Relaxed structures from a DFT study of Mn on Si's site in SiC (P63mc)

They can include metastable forms and reference structures, such as a clean host or a free molecule. Learned potentials proposed many of the starting structures, and made any amorphous part.

A periodic cell (C80MnSi79, net moment 3 μB), relaxed in HSE06:
160
Lattice="-6.1558 10.6622 0 7.6948 -2.6655 -10.0772 -12.3116 -5.3311 0" pbc="T T T"
Si 1.54 -2.667 -10.076
Si 0 0.001 -10.075
Si -4.612 2.667 -10.055
Si -1.543 2.667 -10.053
Si 1.538 2.666 -10.075
Si -3.077 5.325 -10.055
Si -0.002 5.33 -10.074
C -6.157 -5.331 -8.195
C -3.076 -5.331 -8.195
C -7.696 -2.665 -8.193
C -4.616 -2.663 -8.195
C -1.536 -2.664 -8.192
C 1.54 -2.665 -8.186
C 4.617 -2.666 -8.19
C -9.235 0 -8.188
C -6.159 0.001 -8.191
C -3.076 0.002 -8.189
C 0.001 0 -8.186
C 3.076 0.001 -8.192
C -10.774 2.664 -8.192
C -7.696 2.663 -8.19
C -4.628 2.659 -8.166
C -1.528 2.659 -8.165
C 1.54 2.665 -8.185
C -6.153 5.332 -8.189
C -3.078 5.342 -8.166
C -0.001 5.331 -8.185
Si -4.617 -6.222 -7.569
Si -6.157 -3.552 -7.569
Si -3.075 -3.552 -7.569
Si 0.001 -3.554 -7.558
Si -7.695 -0.889 -7.559
Si -4.617 -0.884 -7.567
Si -1.538 -0.888 -7.558
Si 1.539 -0.889 -7.557
Si 4.614 -0.89 -7.567
Si -9.235 1.777 -7.559
Si -3.078 1.778 -7.551
Si 3.079 1.777 -7.559
Si -7.692 4.441 -7.566
Si -4.616 4.442 -7.551
Si 1.539 4.442 -7.556
Si -0.001 7.108 -7.558
Si -6.161 1.775 -7.549
Si 0.005 1.775 -7.546
Si -1.539 4.442 -7.55
Si -3.078 7.112 -7.548
C -7.7 -6.222 -5.678
C -9.233 -3.554 -5.663
C -6.158 -3.551 -5.679
C -3.075 -3.552 -5.678
C -10.773 -0.889 -5.661
C -7.695 -0.889 -5.664
C -4.617 -0.881 -5.678
C -1.539 -0.888 -5.662
C 1.539 -0.888 -5.662
C -12.312 1.778 -5.662
C -9.235 1.777 -5.663
C -6.161 1.775 -5.655
C -3.078 1.777 -5.656
C 0.004 1.775 -5.654
C -10.773 4.44 -5.677
C -7.69 4.44 -5.676
C -4.618 4.443 -5.656
C -1.538 4.443 -5.656
C -6.155 7.109 -5.662
C -3.078 7.112 -5.655
Si -6.156 -5.33 -5.069
Si -4.617 -2.664 -5.07
Si -9.234 5.332 -5.068
Si -10.771 -2.666 -5.037
Si -7.694 -2.666 -5.043
Si -1.539 -2.666 -5.042
Si -9.234 0 -5.04
Si -6.156 -0.002 -5.041
Si -3.08 -0.001 -5.041
Si 0.001 -0.001 -5.037
Si 3.08 0 -5.043
Si -13.85 2.669 -5.041
Si -10.773 2.667 -5.042
Si -7.697 2.667 -5.04
Si -4.619 2.665 -5.037
Si -1.538 2.665 -5.037
Si -6.158 5.331 -5.041
Si -3.078 5.333 -5.037
Si 0 5.332 -5.038
Si -4.617 7.998 -5.037
C -9.234 -5.331 -3.152
C -7.697 -2.664 -3.151
C -4.617 -2.614 -3.205
C -9.234 0.001 -3.15
C -6.156 0 -3.15
C -3.079 0 -3.15
C -13.85 2.667 -3.15
C -10.773 2.664 -3.15
C -12.356 5.307 -3.202
C -9.189 5.307 -3.199
C -7.692 7.998 -3.15
C -10.772 -2.665 -3.149
C -12.311 0 -3.149
C 0.001 -0.001 -3.148
C -7.695 2.666 -3.15
C -4.619 2.665 -3.148
C -1.54 2.665 -3.148
C -6.156 5.331 -3.15
C -3.079 5.332 -3.148
C -4.616 7.998 -3.148
Si -10.773 -4.441 -2.519
Si -7.699 -4.435 -2.513
Si -12.312 -1.777 -2.519
Si -9.235 -1.775 -2.519
Si -6.164 -1.778 -2.513
Si -3.07 -1.778 -2.513
Si -13.85 0.888 -2.518
Si -10.773 0.887 -2.519
Si -7.696 0.888 -2.517
Si -4.617 0.888 -2.517
Si -1.538 0.889 -2.518
Si -12.307 3.548 -2.512
Si -9.238 3.548 -2.51
Si -15.389 3.555 -2.518
Si -6.157 3.555 -2.517
Si -3.079 3.554 -2.519
Mn -10.773 6.221 -2.501
Si -7.69 6.228 -2.51
Si -4.616 6.221 -2.517
Si -6.153 8.886 -2.517
C -10.772 -4.443 -0.625
C -12.311 -1.777 -0.627
C -9.232 -1.777 -0.625
C -6.152 -1.779 -0.621
C -13.851 0.889 -0.625
C -10.771 0.89 -0.625
C -7.693 0.889 -0.624
C -4.617 0.888 -0.624
C -1.54 0.887 -0.625
C -15.391 3.554 -0.625
C -12.312 3.556 -0.62
C -9.233 3.557 -0.619
C -6.157 3.555 -0.623
C -3.079 3.554 -0.625
C -13.848 6.218 -0.62
C -7.697 6.218 -0.618
C -4.618 6.22 -0.624
C -9.236 8.882 -0.621
C -6.157 8.884 -0.623
C -10.771 6.216 -0.506
Si -10.772 -2.665 -0.005
Si -7.692 -2.666 0.001
Si -12.311 0.001 -0.005
Si -9.232 0.001 -0.002
Si -3.079 -0.002 -0.001
Si 0 -0.001 -0.003
Si -13.851 2.667 -0.001
Si -10.771 2.668 0.001
Si -4.618 2.666 -0.002
Si -1.539 2.665 -0.005
Si -15.389 5.33 -0.001
Si -3.079 5.332 -0.004
Si -4.618 7.997 0

A periodic cell (C80MnSi79, charge +1, net moment 2 μB), relaxed in HSE06:
160
Lattice="-6.1558 10.6622 0 7.6948 -2.6655 -10.0772 -12.3116 -5.3311 0" pbc="T T T"
Si -0.006 -5.328 -10.07
Si 1.538 -2.659 -10.073
Si 4.62 -2.657 -10.074
Si -6.162 -0.007 -10.074
Si -3.078 -0.007 -10.07
Si 0.006 -0.005 -10.073
Si -7.703 2.663 -10.074
Si 1.548 2.663 -10.074
Si 0.006 5.334 -10.07
Si 3.078 5.33 -10.076
C -6.156 -5.331 -8.19
C -3.078 -5.331 -8.19
C -7.696 -2.665 -8.19
C -4.617 -2.666 -8.19
C -1.537 -2.665 -8.189
C 1.539 -2.665 -8.187
C 4.618 -2.665 -8.187
C -9.234 -0.001 -8.187
C -6.156 -0.001 -8.186
C -3.078 -0.002 -8.186
C 0.001 -0.001 -8.187
C 3.078 0 -8.187
C -10.773 2.664 -8.19
C -7.696 2.665 -8.186
C -4.615 2.666 -8.193
C -1.541 2.666 -8.194
C 1.54 2.665 -8.187
C -6.157 5.332 -8.185
C -3.078 5.329 -8.194
C 0.001 5.331 -8.186
Si -4.617 -6.223 -7.567
Si -6.158 -3.553 -7.568
Si -3.076 -3.553 -7.567
Si 0.001 -3.553 -7.556
Si -7.696 -0.89 -7.557
Si -4.618 -0.89 -7.561
Si -1.537 -0.89 -7.557
Si 1.541 -0.888 -7.555
Si 4.617 -0.888 -7.561
Si -9.235 1.775 -7.557
Si -6.159 1.775 -7.558
Si -3.078 1.775 -7.559
Si 0.003 1.775 -7.558
Si 3.078 1.777 -7.557
Si -7.696 4.442 -7.561
Si -4.618 4.443 -7.559
Si -1.537 4.443 -7.559
Si 1.54 4.442 -7.556
Si -3.077 7.111 -7.558
Si 0.001 7.108 -7.557
C -7.694 -6.22 -5.66
C -9.234 -3.554 -5.662
C -6.158 -3.553 -5.669
C -3.075 -3.553 -5.669
C -10.773 -0.889 -5.662
C -7.695 -0.889 -5.662
C -4.617 -0.889 -5.661
C -1.538 -0.889 -5.662
C 1.541 -0.888 -5.661
C -12.311 1.776 -5.662
C -9.234 1.776 -5.662
C -6.155 1.777 -5.663
C -3.079 1.776 -5.665
C -0.001 1.777 -5.664
C -10.772 4.439 -5.669
C -7.695 4.442 -5.661
C -4.618 4.442 -5.665
C -1.54 4.441 -5.666
C -6.155 7.109 -5.661
C -3.077 7.108 -5.664
Si -6.15 -5.328 -5.07
Si -4.617 -2.673 -5.07
Si -9.24 5.334 -5.07
Si -7.699 -2.664 -5.042
Si -1.534 -2.663 -5.042
Si -9.235 -0.001 -5.04
Si -6.158 -0.001 -5.041
Si -3.075 0 -5.041
Si 0.002 0.001 -5.04
Si 3.078 0.002 -5.04
Si -10.773 2.66 -5.042
Si -7.696 2.663 -5.041
Si -4.617 2.665 -5.04
Si -1.54 2.665 -5.041
Si 1.537 2.666 -5.04
Si -6.154 5.333 -5.041
Si -3.078 5.33 -5.041
Si -0.001 5.329 -5.041
Si -4.614 7.997 -5.039
Si -1.537 7.994 -5.041
C -10.775 -2.666 -3.15
C -4.617 -2.64 -3.158
C -12.314 -0.003 -3.151
C -6.155 0 -3.151
C -3.079 -0.001 -3.151
C 0.002 0.001 -3.151
C -13.85 2.666 -3.15
C -7.694 2.666 -3.151
C -4.618 2.665 -3.151
C -1.542 2.664 -3.152
C -12.333 5.318 -3.158
C -9.211 5.318 -3.158
C -6.156 5.33 -3.151
C -3.079 5.331 -3.152
C -9.231 -5.331 -3.149
C -7.701 -2.662 -3.149
C -9.234 -0.001 -3.15
C -10.773 2.658 -3.15
C -7.688 8 -3.15
C -4.613 7.997 -3.15
Si -10.775 -4.439 -2.517
Si -7.714 -4.424 -2.504
Si -12.315 -1.779 -2.52
Si -9.243 -1.774 -2.518
Si -6.181 -1.77 -2.505
Si -3.052 -1.769 -2.505
Si -13.851 0.884 -2.518
Si -10.775 0.879 -2.518
Si -7.699 0.886 -2.516
Si -4.616 0.89 -2.516
Si -1.535 0.89 -2.518
Si -12.305 3.528 -2.505
Si -9.24 3.527 -2.505
Si -15.388 3.554 -2.515
Si -6.154 3.553 -2.516
Si -3.079 3.553 -2.519
Mn -10.772 6.219 -2.527
Si -7.674 6.238 -2.505
Si -4.613 6.222 -2.517
Si -6.146 8.89 -2.518
C -10.774 -4.443 -0.624
C -12.312 -1.777 -0.625
C -9.235 -1.777 -0.624
C -6.161 -1.772 -0.62
C -13.851 0.886 -0.625
C -10.773 0.887 -0.624
C -7.695 0.888 -0.624
C -4.617 0.888 -0.623
C -1.538 0.89 -0.625
C -12.314 3.546 -0.62
C -9.232 3.546 -0.62
C -15.389 3.554 -0.622
C -6.155 3.554 -0.623
C -3.078 3.553 -0.625
C -13.858 6.221 -0.62
C -10.773 6.219 -0.612
C -7.687 6.221 -0.62
C -4.615 6.22 -0.624
C -9.228 8.891 -0.62
C -6.154 8.885 -0.624
Si -10.775 -2.666 -0.002
Si -12.313 -0.002 -0.003
Si -9.234 -0.001 0
Si -0.001 0 -0.001
Si -4.615 2.666 0.001
Si -1.539 2.666 -0.003
Si -12.336 5.316 -0.003
Si -9.209 5.317 -0.003
Si -3.078 5.329 -0.002
Si -10.772 8.025 -0.003

A periodic cell (C80MnSi79, charge -2, net moment 5 μB), relaxed in HSE06:
160
Lattice="-6.1558 10.6622 0 7.6948 -2.6655 -10.0772 -12.3116 -5.3311 0" pbc="T T T"
Si -6.155 -5.331 -10.076
Si -4.601 2.675 -10.066
Si -1.555 2.676 -10.064
Si -3.077 5.311 -10.065
C -6.156 -5.33 -8.19
C -3.076 -5.332 -8.192
C -7.694 -2.667 -8.189
C -4.616 -2.663 -8.191
C -1.538 -2.665 -8.191
C 1.539 -2.664 -8.187
C 4.615 -2.666 -8.193
C -9.235 -0.001 -8.188
C -6.162 0 -8.195
C -3.075 0.005 -8.197
C 0.001 0 -8.187
C 3.074 0.001 -8.195
C -10.775 2.666 -8.189
C -7.698 2.66 -8.195
C -4.635 2.655 -8.163
C -1.52 2.657 -8.161
C 1.542 2.664 -8.186
C -6.151 5.331 -8.198
C 0 5.331 -8.189
C -3.076 5.35 -8.162
Si -3.077 -3.554 -7.551
Si 0 -3.557 -7.559
Si -7.694 -0.889 -7.556
Si -4.616 -0.878 -7.566
Si -1.541 -0.886 -7.559
Si 1.536 -0.89 -7.558
Si 4.611 -0.892 -7.564
Si -9.235 1.779 -7.557
Si -3.077 1.782 -7.556
Si 3.08 1.776 -7.556
Si -7.686 4.438 -7.566
Si -4.613 4.44 -7.556
Si -1.541 4.442 -7.554
Si 1.537 4.442 -7.558
Si -0.003 7.108 -7.557
Si -4.616 -6.218 -7.55
Si -6.153 -3.553 -7.549
Si -6.161 1.774 -7.548
Si 0.004 1.775 -7.545
Si -3.079 7.112 -7.546
C -7.711 -6.227 -5.69
C -9.232 -3.556 -5.662
C -6.155 -3.554 -5.664
C -3.078 -3.554 -5.666
C -10.772 -0.889 -5.661
C -7.695 -0.89 -5.663
C -4.617 -0.871 -5.691
C -1.541 -0.888 -5.663
C 1.533 -0.889 -5.663
C -12.313 1.779 -5.662
C -9.235 1.777 -5.662
C -6.161 1.774 -5.657
C -3.074 1.781 -5.659
C 0.007 1.774 -5.651
C -10.773 4.444 -5.665
C -7.68 4.434 -5.691
C -4.614 4.442 -5.66
C -1.534 4.445 -5.656
C -6.157 7.107 -5.664
C -3.081 7.111 -5.654
Si -6.17 -5.338 -5.022
Si -10.768 -2.667 -5.034
Si -7.686 -2.67 -5.032
Si -1.547 -2.67 -5.034
Si -4.615 -2.649 -5.023
Si -12.31 0.004 -5.036
Si -9.23 0.002 -5.036
Si -6.152 -0.001 -5.034
Si -3.083 0.003 -5.036
Si -0.004 -0.003 -5.034
Si 3.077 -0.005 -5.037
Si -13.855 2.67 -5.034
Si -10.773 2.675 -5.032
Si -7.694 2.669 -5.034
Si -4.619 2.664 -5.039
Si -1.536 2.667 -5.037
Si -9.219 5.325 -5.022
Si -6.156 5.326 -5.037
Si -3.077 5.331 -5.037
Si -4.621 7.995 -5.035
C -4.614 -2.499 -3.21
C -12.461 5.245 -3.209
C -9.088 5.251 -3.209
C -9.268 -5.33 -3.149
C -10.772 -2.664 -3.146
C -7.694 -2.667 -3.149
C -12.305 0.002 -3.148
C -9.234 -0.001 -3.148
C -6.17 0.015 -3.147
C -3.063 0.027 -3.148
C -0.011 0 -3.146
C -13.865 2.637 -3.147
C -7.687 2.647 -3.147
C -10.773 2.668 -3.149
C -4.615 2.665 -3.149
C -1.531 2.676 -3.147
C -6.124 5.333 -3.148
C -3.071 5.322 -3.147
C -7.695 7.997 -3.15
C -4.621 7.995 -3.148
Si -7.693 -4.464 -2.533
Si -10.785 -4.446 -2.52
Si -12.306 -1.771 -2.519
Si -9.224 -1.78 -2.521
Si -6.133 -1.774 -2.532
Si -3.097 -1.77 -2.533
Si -13.852 0.881 -2.52
Si -10.768 0.9 -2.521
Si -7.69 0.891 -2.522
Si -4.619 0.885 -2.525
Si -1.541 0.898 -2.52
Si -15.392 3.554 -2.525
Si -12.328 3.567 -2.532
Si -9.219 3.574 -2.532
Si -6.158 3.555 -2.526
Si -3.079 3.551 -2.521
Mn -10.775 6.219 -2.52
Si -7.698 6.2 -2.532
Si -4.607 6.216 -2.521
Si -6.166 8.88 -2.52
C -10.776 -4.443 -0.624
C -12.31 -1.775 -0.624
C -9.232 -1.777 -0.625
C -6.151 -1.776 -0.626
C -13.851 0.886 -0.624
C -10.771 0.89 -0.625
C -7.694 0.889 -0.622
C -4.618 0.889 -0.626
C -1.54 0.891 -0.623
C -15.392 3.553 -0.629
C -12.315 3.555 -0.626
C -9.23 3.558 -0.626
C -6.156 3.555 -0.626
C -3.078 3.553 -0.624
C -13.852 6.215 -0.626
C -7.693 6.217 -0.624
C -4.614 6.219 -0.623
C -9.236 8.886 -0.626
C -6.157 8.885 -0.623
C -10.772 6.219 -0.449
Si -10.77 -2.665 -0.001
Si -7.684 -2.67 -0.013
Si -12.309 0.003 0
Si -9.232 0.001 -0.003
Si -6.155 -0.007 -0.004
Si -3.081 -0.009 -0.006
Si -0.002 -0.001 -0.001
Si -13.847 2.671 -0.007
Si -10.771 2.678 -0.013
Si -7.701 2.67 -0.004
Si -4.621 2.664 -0.005
Si -15.384 5.331 -0.007
Si -6.162 5.333 -0.003
Si -3.077 5.331 0
Si -7.704 7.992 -0.01
Si -4.617 7.997 -0.003

A periodic cell (C80MnSi79, charge -1, net moment 4 μB), relaxed in HSE06:
160
Lattice="-6.1558 10.6622 0 7.6948 -2.6655 -10.0772 -12.3116 -5.3311 0" pbc="T T T"
C -6.156 -5.326 -8.185
C -3.083 -5.331 -8.186
C -7.694 -2.667 -8.186
C -4.617 -2.664 -8.187
C -1.539 -2.666 -8.188
C 1.537 -2.66 -8.19
C 4.622 -2.658 -8.19
C -9.228 -0.002 -8.187
C -6.156 -0.005 -8.186
C -3.077 0 -8.188
C 0.002 0.001 -8.186
C 3.078 0 -8.189
C -10.772 2.666 -8.188
C -7.696 2.664 -8.19
C -4.621 2.658 -8.192
C -1.534 2.66 -8.19
C 1.54 2.666 -8.189
C -6.164 5.33 -8.192
C 0.01 5.331 -8.189
C -3.076 5.331 -8.119
Si -4.619 -6.22 -7.556
Si -6.154 -3.552 -7.552
Si -3.078 -3.553 -7.555
Si 0.003 -3.556 -7.563
Si -7.694 -0.89 -7.554
Si -4.615 -0.889 -7.554
Si -1.537 -0.888 -7.559
Si 1.538 -0.89 -7.558
Si 4.617 -0.888 -7.559
Si -9.233 1.776 -7.559
Si -6.155 1.775 -7.56
Si -3.077 1.78 -7.562
Si 0 1.776 -7.558
Si 3.077 1.775 -7.559
Si -7.696 4.443 -7.561
Si -4.623 4.438 -7.57
Si -1.531 4.439 -7.568
Si 1.541 4.443 -7.558
Si -3.077 7.115 -7.569
Si -0.001 7.107 -7.561
C -7.696 -6.218 -5.664
C -9.235 -3.555 -5.664
C -6.153 -3.552 -5.656
C -3.079 -3.553 -5.658
C -10.769 -0.889 -5.661
C -7.694 -0.89 -5.661
C -4.615 -0.89 -5.658
C -1.538 -0.888 -5.663
C 1.539 -0.888 -5.662
C -12.311 1.777 -5.663
C -9.234 1.776 -5.662
C -6.157 1.776 -5.666
C -3.077 1.779 -5.666
C 0.001 1.776 -5.662
C -10.774 4.442 -5.662
C -7.696 4.441 -5.666
C -4.621 4.44 -5.664
C -1.532 4.441 -5.662
C -6.154 7.107 -5.666
C -3.077 7.113 -5.663
Si -6.158 -5.332 -5.037
Si -7.697 -2.667 -5.036
Si -4.615 -2.665 -5.016
Si -1.535 -2.667 -5.039
Si -9.232 -0.001 -5.035
Si -6.155 0.001 -5.037
Si -3.076 0.003 -5.038
Si 0 -0.001 -5.037
Si 3.077 -0.001 -5.038
Si -10.773 2.666 -5.037
Si -7.694 2.665 -5.039
Si -4.618 2.665 -5.041
Si -1.538 2.666 -5.04
Si 1.539 2.665 -5.038
Si -9.232 5.33 -5.038
Si -6.156 5.33 -5.041
Si -3.077 5.331 -5.05
Si 0.002 5.331 -5.039
Si -4.616 7.996 -5.04
Si -1.539 7.997 -5.04
C -7.702 -2.669 -3.155
C -6.156 0.006 -3.156
C -3.076 0.008 -3.157
C -13.85 2.663 -3.152
C -7.693 2.666 -3.152
C -4.617 2.666 -3.152
C -1.539 2.668 -3.151
C -12.317 5.326 -3.156
C -9.228 5.328 -3.157
C -6.155 5.331 -3.152
C -3.078 5.33 -3.155
C -7.687 7.994 -3.157
C -4.614 7.995 -3.151
C -9.235 -5.333 -3.15
C -10.776 -2.666 -3.15
C -4.616 -2.665 -3.119
C -12.31 0.001 -3.149
C -9.233 0 -3.146
C -0.001 -0.001 -3.147
C -10.771 2.666 -3.148
Si -10.774 -4.443 -2.517
Si -7.694 -4.443 -2.517
Si -12.313 -1.775 -2.518
Si -9.237 -1.779 -2.512
Si -6.175 -1.767 -2.501
Si -3.057 -1.765 -2.501
Si -13.852 0.886 -2.52
Si -10.771 0.89 -2.515
Si -7.692 0.891 -2.512
Si -4.616 0.887 -2.518
Si -1.539 0.893 -2.513
Si -15.387 3.552 -2.518
Si -12.314 3.552 -2.513
Si -9.23 3.555 -2.513
Si -6.155 3.554 -2.519
Si -3.079 3.554 -2.521
Si -10.773 6.197 -2.501
Si -7.695 6.221 -2.518
Si -4.616 6.219 -2.521
Si -6.152 8.883 -2.513
C -6.293 -1.702 -0.656
C -10.775 6.063 -0.654
C -9.093 8.966 -0.654
C -10.772 -4.442 -0.623
C -12.318 -1.767 -0.623
C -9.267 -1.78 -0.621
C -13.857 0.878 -0.624
C -10.774 0.889 -0.622
C -7.703 0.909 -0.621
C -4.616 0.889 -0.626
C -1.524 0.92 -0.62
C -12.328 3.525 -0.621
C -9.219 3.537 -0.621
C -15.379 3.551 -0.623
C -6.154 3.555 -0.624
C -3.082 3.554 -0.624
C -13.853 6.217 -0.626
C -7.692 6.22 -0.626
C -4.614 6.218 -0.624
C -6.121 8.882 -0.621
Si -13.849 -2.653 0
Si -10.787 -2.664 0
Si -7.708 -2.655 -0.011
Si -12.311 0.003 -0.001
Si -9.233 -0.001 -0.004
Si -6.17 0 -0.01
Si -3.06 0.007 -0.009
Si 0.001 0 -0.004
Si -16.914 2.665 -0.001
Si -13.851 2.652 0
Si -10.77 2.667 -0.004
Si -7.695 2.665 0
Si -4.619 2.661 -0.004
Si -15.386 5.332 -0.004
Si -12.309 5.313 -0.011
Si -9.239 5.319 -0.01
Si -6.158 5.333 -0.004
Si -3.081 5.326 0
Mn -10.77 7.998 -0.041
Si -7.679 8.009 -0.009

A periodic cell (C80MnSi79, charge +1, net moment 2 μB), relaxed in HSE06:
160
Lattice="-6.1558 10.6622 0 7.6948 -2.6655 -10.0772 -12.3116 -5.3311 0" pbc="T T T"
Si -0.006 -5.327 -10.071
Si 1.538 -2.658 -10.074
Si 4.62 -2.657 -10.076
Si -6.162 -0.006 -10.075
Si -3.078 -0.007 -10.071
Si 0.006 -0.004 -10.074
Si -7.703 2.664 -10.075
Si 1.548 2.664 -10.075
Si 0.006 5.335 -10.071
C -6.156 -5.331 -8.191
C -3.078 -5.331 -8.191
C -7.696 -2.665 -8.191
C -4.617 -2.665 -8.191
C -1.537 -2.665 -8.19
C 1.539 -2.664 -8.188
C 4.618 -2.664 -8.188
C -9.234 0 -8.189
C -6.156 -0.001 -8.188
C -3.077 -0.001 -8.187
C 0.001 0 -8.188
C 3.079 0.001 -8.188
C -10.773 2.664 -8.191
C -7.696 2.666 -8.188
C -4.615 2.667 -8.195
C -1.541 2.667 -8.195
C 1.54 2.666 -8.188
C -6.157 5.332 -8.187
C -3.078 5.329 -8.195
C 0.001 5.332 -8.188
Si -4.617 -6.222 -7.569
Si -6.158 -3.553 -7.569
Si -3.075 -3.552 -7.568
Si 0.001 -3.552 -7.558
Si -7.696 -0.889 -7.559
Si -4.618 -0.89 -7.562
Si -1.537 -0.889 -7.558
Si 1.541 -0.887 -7.556
Si 4.617 -0.887 -7.562
Si -9.235 1.776 -7.559
Si -6.159 1.775 -7.559
Si -3.078 1.776 -7.56
Si 0.003 1.776 -7.559
Si 3.079 1.777 -7.558
Si -7.696 4.443 -7.562
Si -4.618 4.444 -7.56
Si -1.537 4.444 -7.561
Si 1.541 4.442 -7.557
Si -3.077 7.112 -7.559
Si 0.001 7.109 -7.558
C -7.694 -6.219 -5.662
C -9.233 -3.553 -5.663
C -6.158 -3.552 -5.67
C -3.075 -3.552 -5.67
C -10.773 -0.888 -5.663
C -7.695 -0.888 -5.663
C -4.617 -0.889 -5.662
C -1.538 -0.888 -5.663
C 1.541 -0.888 -5.662
C -12.311 1.777 -5.663
C -9.234 1.777 -5.663
C -6.155 1.778 -5.664
C -3.079 1.777 -5.666
C -0.001 1.778 -5.666
C -10.772 4.44 -5.67
C -7.695 4.443 -5.662
C -4.617 4.443 -5.666
C -1.54 4.442 -5.667
C -6.155 7.109 -5.663
C -3.076 7.108 -5.665
Si -6.149 -5.327 -5.071
Si -4.617 -2.672 -5.071
Si -9.239 5.335 -5.071
Si -7.699 -2.663 -5.043
Si -1.534 -2.663 -5.043
Si -9.235 -0.001 -5.041
Si -6.158 0 -5.042
Si -3.075 0 -5.042
Si 0.002 0.002 -5.041
Si 3.078 0.003 -5.041
Si -10.773 2.661 -5.043
Si -7.696 2.664 -5.042
Si -4.617 2.666 -5.041
Si -1.54 2.666 -5.042
Si 1.538 2.667 -5.041
Si -6.154 5.333 -5.042
Si -3.077 5.331 -5.042
Si -0.001 5.329 -5.042
Si -4.614 7.998 -5.04
Si -1.537 7.995 -5.042
C -9.231 -5.331 -3.151
C -10.775 -2.665 -3.152
C -7.7 -2.662 -3.151
C -4.616 -2.639 -3.16
C -12.314 -0.002 -3.152
C -9.234 0 -3.151
C -6.155 0 -3.152
C -3.079 0 -3.152
C 0.002 0.002 -3.152
C -13.849 2.667 -3.152
C -10.773 2.659 -3.151
C -7.694 2.667 -3.152
C -4.618 2.665 -3.152
C -1.541 2.665 -3.153
C -12.333 5.319 -3.159
C -9.211 5.318 -3.16
C -6.156 5.331 -3.152
C -3.079 5.331 -3.153
C -7.687 8.001 -3.151
C -4.612 7.998 -3.151
Si -10.774 -4.439 -2.518
Si -7.713 -4.424 -2.506
Si -12.315 -1.779 -2.521
Si -9.243 -1.774 -2.519
Si -6.181 -1.769 -2.506
Si -3.051 -1.769 -2.506
Si -13.851 0.884 -2.519
Si -10.775 0.879 -2.519
Si -7.699 0.887 -2.517
Si -4.616 0.89 -2.517
Si -1.535 0.891 -2.519
Si -12.305 3.528 -2.506
Si -9.24 3.528 -2.506
Si -15.388 3.555 -2.517
Si -6.154 3.554 -2.517
Si -3.078 3.554 -2.52
Mn -10.772 6.22 -2.528
Si -7.674 6.238 -2.506
Si -4.613 6.222 -2.518
Si -6.146 8.891 -2.519
C -10.774 -4.442 -0.625
C -12.312 -1.777 -0.626
C -9.235 -1.776 -0.625
C -6.161 -1.771 -0.621
C -13.851 0.887 -0.626
C -10.773 0.888 -0.625
C -7.695 0.888 -0.625
C -4.617 0.889 -0.624
C -1.538 0.89 -0.626
C -12.314 3.547 -0.621
C -9.232 3.547 -0.621
C -15.389 3.554 -0.623
C -6.155 3.554 -0.624
C -3.078 3.554 -0.626
C -13.858 6.222 -0.621
C -10.773 6.22 -0.613
C -7.687 6.222 -0.621
C -4.615 6.221 -0.626
C -9.228 8.891 -0.621
C -6.154 8.886 -0.625
Si -10.775 -2.665 -0.003
Si -12.312 -0.001 -0.004
Si -9.234 0 -0.001
Si 0 0 -0.002
Si -4.615 2.667 -0.001
Si -1.539 2.667 -0.004
Si -12.336 5.317 -0.004
Si -9.209 5.317 -0.004
Si -3.078 5.33 -0.003
Si -10.772 8.025 -0.004
Si -4.616 7.996 0
